Relaxed surfaces of TiAl3 (Pm-3m)

Miller indices refer to the conventional cell with roughly a = 4.0 Å. A slab's termination, or an adsorbate's site, needn't be the most stable one. Unless it was free, the lattice is the bulk crystal's, which may come from another functional.

A (221) slab (48 Al and 16 Ti atoms), relaxed in r2SCAN:
64
Lattice="5.5948 0 0 0 16.7844 0 0 0 25.2497" pbc="T T F"
Al 1.401 1.303 7.391
Al 4.194 1.303 7.391
Al 2.797 7.365 7.874
Al 0 15.792 7.883
Ti 0 7.338 8.128
Ti 2.797 15.843 8.229
Al 1.407 5.072 8.516
Al 4.188 5.072 8.516
Al 1.389 13.5 8.528
Al 4.206 13.5 8.528
Al 2.797 11.22 9.142
Al 0 2.799 9.178
Ti 2.797 2.789 9.403
Ti 0 11.291 9.451
Al 1.41 8.897 9.808
Al 4.185 8.897 9.808
Al 1.368 0.466 10.022
Al 4.227 0.466 10.022
Al 0 6.495 10.623
Ti 2.797 6.538 10.662
Al 2.797 14.895 10.689
Ti 0 14.94 10.758
Al 1.397 4.186 11.266
Al 4.198 4.186 11.266
Al 1.414 12.606 11.296
Al 4.181 12.606 11.296
Al 0 10.255 11.921
Ti 2.797 10.252 11.934
Ti 0 1.873 12.004
Al 2.797 1.869 11.999
Al 1.395 7.93 12.557
Al 4.199 7.93 12.557
Al 1.395 16.314 12.693
Al 4.199 16.314 12.693
Ti 0 5.587 13.246
Al 2.797 5.59 13.25
Al 0 13.989 13.329
Ti 2.797 13.992 13.316
Al 1.397 3.273 13.984
Al 4.198 3.273 13.984
Al 1.414 11.638 13.954
Al 4.181 11.638 13.954
Ti 0 9.304 14.492
Ti 2.797 0.922 14.588
Al 0 0.964 14.627
Al 2.797 9.349 14.561
Al 1.368 6.994 15.227
Al 4.227 6.994 15.227
Al 1.41 15.347 15.442
Al 4.185 15.347 15.442
Ti 2.797 4.671 15.846
Ti 0 12.953 15.798
Al 0 4.66 16.071
Al 2.797 13.024 16.108
Al 1.407 2.388 16.733
Al 4.188 2.388 16.733
Al 1.389 10.744 16.722
Al 4.206 10.744 16.722
Ti 2.797 8.401 17.021
Ti 0 0.121 17.121
Al 2.797 0.095 17.375
Al 0 8.452 17.367
Al 1.401 6.157 17.859
Al 4.194 6.157 17.859
